Relaxed structures from a DFT study of Pd on Mo's site in free-standing monolayer 2H-MoSe2

They can include metastable forms and reference structures, such as a clean host or a free molecule. Learned potentials proposed many of the starting structures, and made any amorphous part.

A slab (Mo35PdSe72, charge +2, net moment 2 μB), relaxed in HSE06:
108
Lattice="19.6876 0 0 -9.8438 17.05 0 0 0 19" pbc="T T F"
Se 6.557 1.898 7.842
Se 9.844 1.896 7.83
Se 13.133 1.898 7.828
Se 16.434 1.89 7.841
Se 4.927 4.736 7.843
Se 8.206 4.729 7.836
Se 11.488 4.729 7.833
Se 14.77 4.734 7.834
Se -1.639 4.797 7.841
Se 1.654 4.796 7.841
Se -3.285 7.589 7.839
Se 0.001 7.607 7.839
Se 3.287 7.591 7.838
Se 6.564 7.563 7.832
Se 9.848 7.559 7.831
Se 13.129 7.564 7.833
Se -4.923 10.414 7.836
Se -1.645 10.429 7.836
Se 1.637 10.427 7.832
Se 4.916 10.406 7.826
Se 8.198 10.385 7.825
Se 11.495 10.388 7.83
Se -6.547 13.242 7.821
Se 6.526 13.214 7.787
Se 9.851 13.2 7.816
Se -3.286 13.265 7.841
Se -0.007 13.267 7.831
Se 3.27 13.255 7.826
Se 8.128 16.005 7.784
Se -4.929 16.101 7.837
Se -1.648 16.109 7.837
Se 1.636 16.106 7.828
Se 4.902 16.085 7.802
Se 3.269 1.902 7.871
Se 0.008 2.027 7.859
Se -8.245 16.08 7.901
Mo 8.173 14.1 9.446
Mo 6.552 0.003 9.493
Mo 9.844 0.006 9.484
Mo 13.134 -0.002 9.475
Mo 4.925 2.849 9.503
Mo 8.207 2.837 9.49
Mo 11.49 2.835 9.483
Mo 14.778 2.838 9.484
Mo -1.628 2.915 9.502
Mo 1.644 2.936 9.524
Mo -3.288 5.695 9.494
Mo 0.007 5.725 9.502
Mo 3.296 5.705 9.498
Mo 6.566 5.678 9.491
Mo 9.848 5.672 9.486
Mo 13.131 5.673 9.487
Mo -1.644 8.539 9.492
Mo 1.644 8.541 9.491
Mo 4.929 8.524 9.487
Mo 8.203 8.504 9.483
Mo 11.489 8.503 9.486
Mo 14.76 8.522 9.489
Mo 6.556 11.349 9.476
Mo 9.843 11.324 9.478
Mo -3.287 11.368 9.49
Mo -0.002 11.376 9.487
Mo 3.283 11.365 9.481
Mo 13.124 11.355 9.489
Mo 11.494 14.116 9.491
Mo -4.933 14.21 9.493
Mo -1.643 14.214 9.487
Mo 1.637 14.212 9.48
Mo 4.925 14.201 9.468
Mo -6.546 17.027 9.511
Mo 6.531 17.01 9.464
Pd 0.22 0.291 9.577
Se 8.237 16.075 11.015
Se 6.57 1.896 11.148
Se 9.851 1.893 11.14
Se 13.133 1.89 11.132
Se 16.423 1.871 11.127
Se 8.21 4.73 11.142
Se 11.488 4.726 11.138
Se 14.764 4.728 11.143
Se -3.288 7.592 11.145
Se 3.292 7.602 11.146
Se 6.567 7.571 11.142
Se 9.846 7.561 11.139
Se 13.125 7.564 11.142
Se -4.924 10.413 11.143
Se -1.643 10.434 11.143
Se 1.642 10.435 11.14
Se 4.922 10.417 11.136
Se 8.196 10.392 11.132
Se 11.486 10.391 11.138
Se 6.545 13.237 11.139
Se 9.826 13.208 11.127
Se -3.281 13.263 11.14
Se 0 13.27 11.138
Se 3.281 13.262 11.126
Se -8.196 16.058 11.136
Se -1.638 16.107 11.139
Se 1.645 16.106 11.13
Se 4.914 16.083 11.132
Se 3.287 1.904 11.155
Se 0.009 2.089 11.216
Se 4.934 4.745 11.152
Se -1.647 4.8 11.16
Se 1.661 4.822 11.174
Se 0.001 7.617 11.152
Se -6.549 13.236 11.163
Se -4.909 16.093 11.161

A slab (Mo35PdSe72, charge +2), relaxed in HSE06:
108
Lattice="19.6876 0 0 -9.8438 17.05 0 0 0 19" pbc="T T F"
Se 7.939 15.952 7.671
Se 6.488 13.188 7.837
Se 4.818 16.074 7.837
Se 6.566 1.904 7.934
Se 9.841 1.901 7.905
Se 13.12 1.901 7.881
Se 16.436 1.902 7.87
Se 1.657 4.749 7.942
Se 4.933 4.734 7.934
Se 8.208 4.739 7.911
Se 11.487 4.741 7.896
Se 14.771 4.74 7.893
Se -1.622 4.765 7.919
Se -3.281 7.578 7.91
Se 0.003 7.579 7.922
Se 3.284 7.572 7.918
Se 6.567 7.572 7.904
Se 9.849 7.577 7.896
Se 13.127 7.579 7.896
Se -4.922 10.419 7.91
Se -1.647 10.416 7.912
Se 1.626 10.407 7.905
Se 4.904 10.395 7.891
Se 8.207 10.412 7.881
Se 11.491 10.422 7.894
Se 3.235 13.234 7.876
Se -6.529 13.263 7.921
Se -3.28 13.262 7.923
Se -0.019 13.255 7.906
Se 9.865 13.284 7.872
Se -4.903 16.11 7.943
Se -1.644 16.107 7.919
Se 1.61 16.099 7.892
Se 0.015 1.907 8.016
Se 3.289 1.898 7.99
Se -8.186 16.11 8.018
Mo 8.124 14.179 9.438
Mo 6.497 16.994 9.434
Mo 13.101 0 9.533
Mo 11.492 2.844 9.547
Mo 14.772 2.832 9.53
Mo 13.13 5.683 9.548
Mo 8.21 8.53 9.547
Mo 11.487 8.529 9.549
Mo 6.551 11.345 9.532
Mo 3.27 11.357 9.547
Mo 9.84 11.377 9.531
Mo 1.627 14.203 9.547
Mo 4.885 14.187 9.504
Mo 6.581 0.008 9.588
Mo 9.844 0.006 9.56
Mo 8.218 2.85 9.57
Mo -1.632 2.891 9.584
Mo 1.66 2.906 9.644
Mo 4.946 2.855 9.606
Mo 0.009 5.697 9.588
Mo 3.298 5.695 9.588
Mo 6.577 5.691 9.57
Mo 9.853 5.689 9.553
Mo 16.405 5.679 9.562
Mo -1.645 8.525 9.568
Mo 1.642 8.525 9.57
Mo 4.928 8.522 9.559
Mo 14.759 8.521 9.557
Mo -3.283 11.363 9.568
Mo -0.007 11.363 9.562
Mo 13.121 11.367 9.563
Mo -8.157 14.191 9.586
Mo -4.906 14.209 9.59
Mo -1.639 14.209 9.571
Mo -6.497 17.034 9.644
Pd 0.359 0.208 9.796
Se 8.19 16.094 11.033
Se 16.41 1.835 11.157
Se 6.6 1.907 11.242
Se 9.865 1.902 11.213
Se 13.134 1.892 11.191
Se 8.225 4.749 11.218
Se 11.493 4.737 11.202
Se 14.76 4.716 11.199
Se -1.654 4.777 11.24
Se 4.952 4.762 11.242
Se -3.293 7.578 11.214
Se -0.002 7.599 11.23
Se 3.295 7.6 11.227
Se 6.579 7.592 11.213
Se 9.849 7.584 11.202
Se 13.119 7.574 11.206
Se -4.927 10.408 11.214
Se -1.643 10.418 11.22
Se 1.64 10.425 11.214
Se 4.92 10.421 11.201
Se 8.206 10.428 11.191
Se 11.465 10.423 11.2
Se -6.534 13.229 11.242
Se -3.263 13.248 11.231
Se 0.004 13.258 11.215
Se 3.273 13.256 11.19
Se 6.537 13.253 11.153
Se 9.795 13.293 11.16
Se -1.614 16.103 11.228
Se 1.641 16.1 11.202
Se 4.905 16.085 11.152
Se 3.327 1.921 11.279
Se 0.01 2.059 11.329
Se 1.666 4.811 11.27
Se -8.057 16.03 11.329
Se -4.844 16.087 11.271

A slab (Mo35PdSe72, charge +2), relaxed in HSE06:
108
Lattice="19.6876 0 0 -9.8438 17.05 0 0 0 19" pbc="T T F"
Se 6.556 1.898 7.845
Se 9.844 1.896 7.831
Se 13.133 1.898 7.829
Se 16.436 1.893 7.84
Se 4.926 4.736 7.845
Se 8.206 4.728 7.838
Se 11.489 4.729 7.834
Se 14.771 4.733 7.836
Se -1.638 4.796 7.844
Se 1.654 4.797 7.844
Se -3.285 7.589 7.841
Se 0 7.607 7.841
Se 3.286 7.591 7.839
Se 6.563 7.562 7.833
Se 9.848 7.558 7.832
Se 13.129 7.564 7.834
Se -4.924 10.414 7.839
Se -1.647 10.43 7.838
Se 1.635 10.426 7.833
Se 4.914 10.403 7.825
Se 8.198 10.382 7.824
Se 11.494 10.387 7.833
Se -6.546 13.243 7.824
Se 6.524 13.208 7.782
Se 9.854 13.199 7.817
Se -3.288 13.265 7.844
Se -0.009 13.267 7.831
Se 3.268 13.254 7.824
Se 8.118 16.001 7.775
Se -4.932 16.102 7.841
Se -1.65 16.109 7.839
Se 1.634 16.106 7.828
Se 4.899 16.084 7.798
Se 3.268 1.902 7.877
Se 0.012 2.026 7.868
Se -8.253 16.081 7.911
Mo 8.168 14.094 9.442
Mo 6.552 0.003 9.496
Mo 9.843 0.006 9.485
Mo 4.925 2.85 9.506
Mo 8.207 2.837 9.491
Mo 11.49 2.834 9.484
Mo 14.779 2.836 9.485
Mo -1.628 2.915 9.505
Mo 1.644 2.941 9.53
Mo -3.288 5.695 9.496
Mo 0.008 5.727 9.505
Mo 3.296 5.707 9.501
Mo 6.567 5.677 9.493
Mo 9.849 5.671 9.488
Mo 13.131 5.672 9.489
Mo -1.645 8.54 9.495
Mo 1.643 8.542 9.493
Mo 4.929 8.523 9.487
Mo 8.203 8.503 9.484
Mo 11.489 8.503 9.487
Mo 14.759 8.522 9.492
Mo 6.555 11.346 9.474
Mo 9.841 11.322 9.479
Mo -3.289 11.368 9.492
Mo -0.003 11.377 9.488
Mo 3.282 11.364 9.48
Mo 13.123 11.356 9.492
Mo 11.494 14.112 9.495
Mo -4.935 14.211 9.498
Mo -1.644 14.214 9.489
Mo 1.636 14.212 9.479
Mo 4.925 14.2 9.464
Mo -6.546 17.027 9.517
Mo 3.29 17.048 9.474
Mo 6.531 17.009 9.457
Pd 0.23 0.3 9.595
Se 8.252 16.077 10.992
Se 9.851 1.893 11.142
Se 13.134 1.888 11.133
Se 16.424 1.868 11.126
Se 8.211 4.73 11.144
Se 11.488 4.725 11.14
Se 14.765 4.726 11.145
Se -3.289 7.592 11.147
Se 3.292 7.604 11.148
Se 6.567 7.571 11.143
Se 9.845 7.561 11.14
Se 13.125 7.563 11.145
Se -4.925 10.413 11.145
Se -1.643 10.434 11.145
Se 1.642 10.436 11.141
Se 4.921 10.416 11.136
Se 8.194 10.39 11.132
Se 11.484 10.39 11.139
Se 6.542 13.234 11.137
Se 9.824 13.207 11.128
Se -3.282 13.263 11.143
Se 0 13.27 11.139
Se 3.281 13.262 11.124
Se -8.189 16.056 11.147
Se -1.638 16.108 11.141
Se 1.646 16.106 11.13
Se 4.917 16.082 11.128
Se 3.289 1.906 11.161
Se 6.571 1.897 11.15
Se 0.012 2.098 11.225
Se 4.935 4.746 11.155
Se -1.648 4.801 11.163
Se 1.663 4.827 11.178
Se 0 7.619 11.154
Se -6.55 13.236 11.168
Se -4.908 16.094 11.165

A slab (Mo35PdSe72, charge +1, net moment 1 μB), relaxed in HSE06:
108
Lattice="19.6876 0 0 -9.8438 17.05 0 0 0 19" pbc="T T F"
Se 6.56 1.893 7.849
Se 9.836 1.895 7.847
Se 13.106 1.896 7.848
Se 4.92 4.733 7.849
Se 8.197 4.733 7.849
Se 11.475 4.736 7.849
Se 14.751 4.747 7.849
Se -1.653 4.794 7.829
Se 1.643 4.781 7.836
Se -3.288 7.59 7.847
Se 0 7.597 7.849
Se 3.285 7.587 7.848
Se 6.56 7.572 7.847
Se 9.838 7.571 7.848
Se 13.119 7.575 7.847
Se -4.914 10.407 7.846
Se -1.636 10.421 7.847
Se 1.643 10.424 7.847
Se 4.921 10.417 7.847
Se 8.196 10.405 7.849
Se 11.487 10.402 7.849
Se -6.52 13.223 7.831
Se -3.263 13.25 7.849
Se 0.006 13.259 7.847
Se 6.546 13.251 7.832
Se -4.876 16.08 7.834
Se -1.63 16.099 7.848
Se 1.636 16.102 7.847
Se 4.896 16.093 7.827
Se 3.27 1.886 7.868
Se 16.383 1.912 7.853
Se -0.033 1.997 7.855
Se 9.845 13.234 7.85
Se 3.28 13.26 7.851
Se -8.127 16.03 7.858
Se 8.215 16.113 7.92
Mo 9.844 0.002 9.5
Mo 16.324 0.006 9.499
Pd 0.403 0.233 9.504
Mo 4.921 2.84 9.501
Mo 8.198 2.839 9.501
Mo 11.472 2.842 9.5
Mo 1.623 2.92 9.501
Mo 14.74 2.851 9.5
Mo 17.979 2.94 9.501
Mo -3.292 5.703 9.501
Mo -0.002 5.705 9.501
Mo 3.282 5.694 9.501
Mo 6.557 5.681 9.501
Mo 9.836 5.68 9.5
Mo 13.114 5.687 9.5
Mo -1.644 8.533 9.501
Mo 1.644 8.534 9.5
Mo 4.925 8.525 9.5
Mo 8.197 8.516 9.5
Mo 11.481 8.515 9.5
Mo 14.76 8.522 9.5
Mo -6.55 11.348 9.501
Mo 9.841 11.343 9.5
Mo -3.275 11.358 9.501
Mo 0.004 11.368 9.5
Mo 3.283 11.364 9.5
Mo 6.557 11.362 9.5
Mo 8.178 14.144 9.499
Mo 11.53 14.106 9.501
Mo -4.901 14.195 9.501
Mo -1.63 14.205 9.501
Mo 1.64 14.21 9.5
Mo 4.924 14.211 9.5
Mo -6.497 16.992 9.502
Mo -3.269 17.045 9.501
Mo 3.271 17.048 9.5
Se 3.27 1.887 11.135
Se 16.382 1.911 11.148
Se -0.032 2 11.149
Se 9.844 13.234 11.15
Se 3.28 13.26 11.148
Se -8.126 16.029 11.145
Se 8.219 16.116 11.074
Se 6.56 1.893 11.152
Se 9.837 1.895 11.154
Se 13.106 1.896 11.153
Se 4.92 4.734 11.152
Se 8.197 4.733 11.152
Se 11.475 4.736 11.152
Se 14.75 4.746 11.152
Se -1.653 4.795 11.173
Se 1.643 4.782 11.166
Se -3.288 7.59 11.154
Se 0 7.598 11.152
Se 3.285 7.587 11.152
Se 6.56 7.572 11.154
Se 9.838 7.571 11.152
Se 13.118 7.575 11.154
Se -4.914 10.407 11.155
Se -1.635 10.421 11.154
Se 1.643 10.424 11.154
Se 4.921 10.417 11.153
Se 8.196 10.405 11.152
Se 11.486 10.403 11.152
Se -6.52 13.223 11.171
Se -3.263 13.25 11.153
Se 0.006 13.259 11.154
Se 6.546 13.251 11.167
Se -4.876 16.08 11.168
Se -1.629 16.099 11.153
Se 1.636 16.102 11.153
Se 4.897 16.093 11.172

A slab (Mo35PdSe72, net moment 2 μB), relaxed in HSE06:
108
Lattice="19.6876 0 0 -9.8438 17.05 0 0 0 19" pbc="T T F"
Se 8.015 15.994 7.683
Se 6.514 13.21 7.823
Se 4.853 16.086 7.823
Se 6.546 1.894 7.925
Se 9.831 1.896 7.892
Se 13.112 1.899 7.87
Se 16.417 1.922 7.866
Se 4.914 4.722 7.925
Se 8.195 4.731 7.9
Se 11.479 4.738 7.883
Se -1.631 4.786 7.893
Se 1.642 4.752 7.929
Se 14.766 4.75 7.882
Se -3.28 7.59 7.889
Se 0.003 7.587 7.907
Se 3.279 7.575 7.903
Se 6.558 7.566 7.892
Se 9.843 7.572 7.882
Se 13.125 7.578 7.881
Se -4.91 10.414 7.889
Se -1.639 10.421 7.891
Se 1.633 10.414 7.887
Se 4.908 10.401 7.874
Se 8.201 10.406 7.869
Se 11.497 10.412 7.882
Se -6.515 13.244 7.893
Se 3.252 13.244 7.861
Se -3.272 13.26 7.908
Se -0.009 13.257 7.887
Se 9.873 13.256 7.866
Se -4.908 16.096 7.93
Se -1.644 16.103 7.904
Se 1.618 16.099 7.875
Se -0.023 1.904 8.036
Se 3.254 1.879 7.997
Se -8.207 16.079 8.036
Mo 8.157 14.169 9.428
Mo 6.505 17.029 9.427
Mo 9.845 0 9.542
Mo 11.481 2.842 9.531
Mo 14.755 2.845 9.517
Mo -3.287 5.706 9.544
Mo 9.843 5.683 9.538
Mo 13.122 5.685 9.532
Mo -4.923 8.524 9.537
Mo -1.643 8.535 9.548
Mo 4.922 8.526 9.542
Mo 8.202 8.521 9.531
Mo 11.485 8.521 9.532
Mo -6.545 11.35 9.544
Mo -3.274 11.359 9.548
Mo 0.001 11.367 9.542
Mo 3.276 11.363 9.528
Mo 6.548 11.35 9.515
Mo 9.841 11.355 9.517
Mo 1.635 14.205 9.528
Mo 4.903 14.197 9.487
Mo 3.26 17.045 9.515
Mo 4.927 2.844 9.596
Mo 8.204 2.841 9.556
Mo -1.693 2.947 9.578
Mo 1.629 2.932 9.638
Mo 0.001 5.711 9.574
Mo 3.286 5.701 9.573
Mo 6.562 5.684 9.555
Mo 1.643 8.536 9.552
Mo -8.139 14.11 9.579
Mo -4.897 14.196 9.575
Mo -1.63 14.205 9.552
Mo -6.49 16.995 9.638
Mo -3.264 17.044 9.574
Pd 0.482 0.278 9.789
Se 8.27 16.141 10.991
Se 16.385 1.846 11.146
Se 6.557 13.272 11.135
Se 9.792 13.266 11.146
Se 4.929 16.092 11.135
Se 6.584 1.895 11.224
Se 9.856 1.895 11.194
Se 13.124 1.889 11.172
Se 8.212 4.741 11.199
Se 11.486 4.735 11.183
Se 14.756 4.73 11.179
Se -1.667 4.809 11.239
Se 4.934 4.754 11.224
Se -3.292 7.593 11.196
Se -0.002 7.612 11.209
Se 3.29 7.606 11.208
Se 6.569 7.588 11.193
Se 9.844 7.579 11.183
Se 13.12 7.574 11.185
Se -4.914 10.402 11.196
Se -1.634 10.423 11.2
Se 1.646 10.433 11.194
Se 4.921 10.428 11.182
Se 8.198 10.421 11.172
Se 11.475 10.414 11.179
Se -6.513 13.201 11.24
Se -3.253 13.241 11.21
Se 0.015 13.259 11.194
Se 3.287 13.264 11.167
Se -1.611 16.096 11.209
Se 1.648 16.097 11.183
Se 3.296 1.903 11.258
Se -0.031 2.083 11.317
Se 1.652 4.824 11.259
Se -8.056 15.982 11.317
Se -4.84 16.069 11.26

A slab (Mo35PdSe72), relaxed in HSE06:
108
Lattice="19.6876 0 0 -9.8438 17.05 0 0 0 19" pbc="T T F"
Se 8.055 15.945 7.661
Se 13.144 1.889 7.837
Se 16.479 1.896 7.845
Se 9.853 7.552 7.846
Se 13.139 7.56 7.848
Se 4.905 10.399 7.834
Se 8.193 10.374 7.831
Se 11.505 10.386 7.844
Se 3.257 13.245 7.827
Se 6.527 13.187 7.789
Se 9.863 13.181 7.796
Se 1.628 16.099 7.844
Se 4.879 16.076 7.796
Se 6.549 1.897 7.888
Se 9.846 1.89 7.858
Se 0.034 2.037 7.949
Se 4.923 4.728 7.888
Se 8.206 4.722 7.865
Se 11.498 4.723 7.85
Se 14.788 4.725 7.851
Se -1.619 4.802 7.88
Se 1.663 4.806 7.892
Se -3.278 7.594 7.857
Se 0.004 7.613 7.869
Se 3.285 7.595 7.867
Se 6.56 7.557 7.856
Se -4.921 10.421 7.853
Se -1.649 10.434 7.858
Se 1.629 10.427 7.853
Se -6.565 13.261 7.859
Se -3.298 13.272 7.873
Se -0.017 13.267 7.853
Se -4.946 16.109 7.886
Se -1.657 16.108 7.87
Se 3.254 1.898 7.959
Se -8.331 16.124 8.029
Mo 8.209 14.096 9.398
Mo 6.579 16.965 9.393
Mo 6.556 0 9.534
Mo 9.846 -0.002 9.507
Mo 8.214 2.834 9.52
Mo 11.504 2.829 9.498
Mo 14.795 2.817 9.487
Mo -1.617 2.934 9.548
Mo -3.281 5.706 9.513
Mo 0.016 5.749 9.543
Mo 3.304 5.727 9.539
Mo 6.571 5.677 9.52
Mo 9.857 5.667 9.503
Mo 13.143 5.666 9.5
Mo -4.923 8.526 9.504
Mo -1.644 8.548 9.515
Mo 4.927 8.531 9.507
Mo 8.208 8.497 9.494
Mo 11.495 8.497 9.496
Mo 1.643 8.551 9.518
Mo 6.542 11.33 9.478
Mo 9.839 11.316 9.476
Mo -6.557 11.357 9.506
Mo -3.289 11.369 9.512
Mo -0.007 11.379 9.507
Mo 3.278 11.365 9.493
Mo 11.439 14.092 9.518
Mo -4.934 14.216 9.531
Mo -1.646 14.211 9.515
Mo 1.636 14.205 9.493
Mo 4.912 14.188 9.452
Mo 3.282 17.042 9.482
Mo 4.932 2.852 9.558
Mo 1.648 2.986 9.607
Mo -6.538 17.006 9.586
Pd 0.398 0.419 9.739
Se 8.323 16.09 10.929
Se 16.452 1.824 11.108
Se 13.154 1.877 11.141
Se 14.777 4.707 11.148
Se 9.853 7.562 11.149
Se 8.194 10.391 11.133
Se 11.481 10.391 11.14
Se 6.568 13.245 11.1
Se 9.791 13.191 11.13
Se 3.292 13.265 11.132
Se 1.656 16.097 11.145
Se 4.954 16.083 11.096
Se 3.298 1.909 11.217
Se 6.584 1.894 11.187
Se 9.868 1.888 11.159
Se 8.223 4.732 11.164
Se 11.502 4.721 11.15
Se -1.654 4.825 11.19
Se 4.943 4.758 11.191
Se 1.676 4.878 11.23
Se -3.291 7.599 11.163
Se -0.001 7.64 11.182
Se 3.298 7.627 11.176
Se 6.573 7.579 11.158
Se 13.131 7.56 11.151
Se -4.928 10.415 11.16
Se -1.646 10.44 11.164
Se 1.643 10.447 11.159
Se 4.921 10.427 11.151
Se -6.576 13.234 11.182
Se -3.285 13.258 11.166
Se 0.004 13.269 11.158
Se -8.168 16.028 11.227
Se -4.89 16.083 11.214
Se -1.629 16.102 11.168
Se 0.017 2.204 11.339

A slab (Mo35PdSe72, net moment 2 μB), relaxed in HSE06:
108
Lattice="19.6876 0 0 -9.8438 17.05 0 0 0 19" pbc="T T F"
Se 9.848 1.894 7.848
Se 0.024 2.037 7.843
Se 4.929 4.744 7.85
Se 8.207 4.733 7.85
Se 14.77 4.734 7.85
Se -1.646 4.802 7.833
Se 1.652 4.805 7.831
Se -3.284 7.595 7.847
Se 0 7.608 7.847
Se 3.285 7.596 7.845
Se 6.563 7.573 7.848
Se 13.13 7.57 7.848
Se -4.915 10.414 7.845
Se -1.641 10.429 7.846
Se 1.635 10.428 7.846
Se 4.91 10.407 7.845
Se -6.54 13.237 7.825
Se 6.52 13.218 7.821
Se -0.005 13.263 7.846
Se -4.915 16.093 7.836
Se -1.641 16.103 7.849
Se 1.633 16.101 7.85
Se 4.892 16.082 7.835
Se 3.291 1.903 7.854
Se 6.57 1.894 7.85
Se 13.132 1.892 7.851
Se 16.425 1.888 7.871
Se 11.489 4.731 7.851
Se 9.847 7.569 7.85
Se 8.196 10.399 7.852
Se 11.497 10.399 7.851
Se 9.845 13.212 7.85
Se -3.28 13.261 7.853
Se 3.267 13.254 7.851
Se 8.167 16.024 7.877
Se -8.248 16.099 7.937
Mo 3.333 0.003 9.5
Mo 9.842 0.002 9.5
Pd 19.267 0.302 9.5
Mo 4.934 2.849 9.5
Mo 8.21 2.839 9.5
Mo 11.489 2.836 9.5
Mo 14.77 2.842 9.5
Mo -1.623 2.947 9.5
Mo 1.701 2.948 9.5
Mo -3.284 5.705 9.5
Mo -0.001 5.723 9.5
Mo 3.289 5.711 9.5
Mo 6.566 5.683 9.5
Mo 9.848 5.676 9.5
Mo 13.132 5.678 9.5
Mo -4.921 8.526 9.5
Mo -1.643 8.542 9.5
Mo 1.643 8.54 9.5
Mo 4.921 8.524 9.5
Mo 8.201 8.51 9.5
Mo 11.492 8.508 9.5
Mo 6.539 11.348 9.5
Mo 9.848 11.328 9.5
Mo -6.543 11.355 9.5
Mo -3.28 11.364 9.5
Mo -0.003 11.373 9.5
Mo 3.274 11.36 9.5
Mo 8.154 14.069 9.5
Mo 11.517 14.108 9.5
Mo -4.924 14.207 9.5
Mo -1.639 14.21 9.5
Mo 1.631 14.207 9.5
Mo 4.907 14.196 9.5
Mo -3.281 17.046 9.5
Mo 3.277 17.044 9.5
Mo 6.511 16.99 9.5
Se 3.291 1.902 11.146
Se 6.57 1.894 11.15
Se 13.132 1.892 11.15
Se 16.426 1.888 11.13
Se 4.929 4.744 11.15
Se 11.489 4.731 11.149
Se 9.847 7.569 11.15
Se 8.196 10.399 11.147
Se 11.497 10.399 11.149
Se 9.846 13.212 11.15
Se -3.28 13.261 11.147
Se 3.267 13.254 11.149
Se 8.167 16.024 11.123
Se -8.248 16.099 11.062
Se 9.848 1.894 11.152
Se 0.024 2.037 11.157
Se 8.207 4.733 11.15
Se 14.77 4.734 11.15
Se -1.646 4.802 11.167
Se 1.652 4.805 11.169
Se -3.284 7.595 11.153
Se 0 7.608 11.153
Se 3.285 7.596 11.155
Se 6.563 7.573 11.152
Se 13.13 7.57 11.152
Se -4.915 10.414 11.154
Se -1.642 10.43 11.154
Se 1.635 10.428 11.154
Se 4.91 10.407 11.155
Se -6.54 13.237 11.174
Se 6.52 13.218 11.179
Se -0.005 13.263 11.154
Se -4.915 16.093 11.164
Se -1.642 16.103 11.151
Se 1.633 16.101 11.15
Se 4.892 16.082 11.165

A slab (Mo35PdSe72, net moment 4 μB), relaxed in HSE06:
108
Lattice="19.6876 0 0 -9.8438 17.05 0 0 0 19" pbc="T T F"
Se 6.572 1.895 7.849
Se 9.846 1.895 7.848
Se 4.928 4.744 7.849
Se 8.206 4.737 7.849
Se -1.644 4.791 7.828
Se 1.647 4.78 7.835
Se -3.285 7.589 7.848
Se 0.001 7.598 7.847
Se 3.284 7.588 7.846
Se 6.564 7.579 7.848
Se 9.844 7.577 7.85
Se 13.123 7.576 7.848
Se -4.914 10.411 7.848
Se -1.638 10.421 7.846
Se 1.637 10.421 7.846
Se 4.913 10.412 7.847
Se 11.486 10.415 7.85
Se -6.517 13.231 7.829
Se 6.517 13.235 7.822
Se -3.265 13.252 7.848
Se -0.001 13.257 7.846
Se 3.264 13.251 7.85
Se -4.881 16.086 7.836
Se -1.63 16.099 7.846
Se 1.63 16.099 7.847
Se 4.877 16.076 7.822
Se 3.294 1.901 7.857
Se 13.12 1.891 7.851
Se 16.41 1.89 7.867
Se -0.014 1.983 7.852
Se 11.485 4.736 7.85
Se 14.763 4.739 7.85
Se 8.199 10.416 7.85
Se 9.842 13.265 7.865
Se -8.134 16.045 7.852
Se 8.167 16.082 7.914
Mo 9.843 0 9.5
Pd 0.35 0.203 9.496
Mo 4.935 2.849 9.498
Mo 8.209 2.843 9.499
Mo 11.483 2.84 9.5
Mo 14.756 2.846 9.5
Mo -1.666 2.941 9.499
Mo 1.669 2.919 9.497
Mo -3.284 5.7 9.5
Mo -0.001 5.709 9.499
Mo 3.286 5.702 9.499
Mo 6.567 5.687 9.499
Mo 9.845 5.684 9.499
Mo 13.125 5.686 9.5
Mo -1.642 8.534 9.5
Mo 1.643 8.534 9.499
Mo 4.922 8.524 9.499
Mo 8.201 8.524 9.499
Mo 11.486 8.523 9.5
Mo 14.764 8.524 9.5
Mo -6.549 11.356 9.5
Mo -3.274 11.36 9.5
Mo -0.001 11.366 9.5
Mo 3.273 11.359 9.5
Mo 6.545 11.358 9.5
Mo 9.842 11.356 9.5
Mo -8.132 14.136 9.499
Mo 8.123 14.129 9.5
Mo -4.9 14.195 9.499
Mo -1.632 14.205 9.5
Mo 1.63 14.205 9.5
Mo 4.902 14.197 9.5
Mo -6.482 17.035 9.498
Mo -3.264 17.044 9.499
Mo 3.265 17.039 9.5
Mo 6.453 17.018 9.5
Se 3.294 1.901 11.138
Se 6.571 1.896 11.148
Se 13.12 1.892 11.149
Se 16.411 1.891 11.133
Se -0.013 1.98 11.142
Se 4.928 4.743 11.148
Se 8.206 4.737 11.149
Se 11.484 4.736 11.149
Se 14.763 4.739 11.15
Se 9.844 7.577 11.149
Se 8.198 10.416 11.149
Se 11.486 10.415 11.149
Se 3.264 13.251 11.15
Se 9.842 13.265 11.134
Se -8.136 16.048 11.142
Se 8.167 16.081 11.087
Se 9.845 1.895 11.151
Se -1.643 4.791 11.171
Se 1.647 4.778 11.161
Se -3.285 7.588 11.152
Se 0.001 7.597 11.151
Se 3.284 7.588 11.152
Se 6.564 7.578 11.151
Se 13.123 7.576 11.152
Se -4.914 10.411 11.152
Se -1.638 10.421 11.154
Se 1.637 10.421 11.153
Se 4.913 10.412 11.152
Se -6.518 13.231 11.171
Se 6.518 13.235 11.177
Se -3.265 13.252 11.151
Se -0.001 13.257 11.154
Se -4.882 16.087 11.162
Se -1.631 16.1 11.152
Se 1.629 16.098 11.152
Se 4.876 16.076 11.178
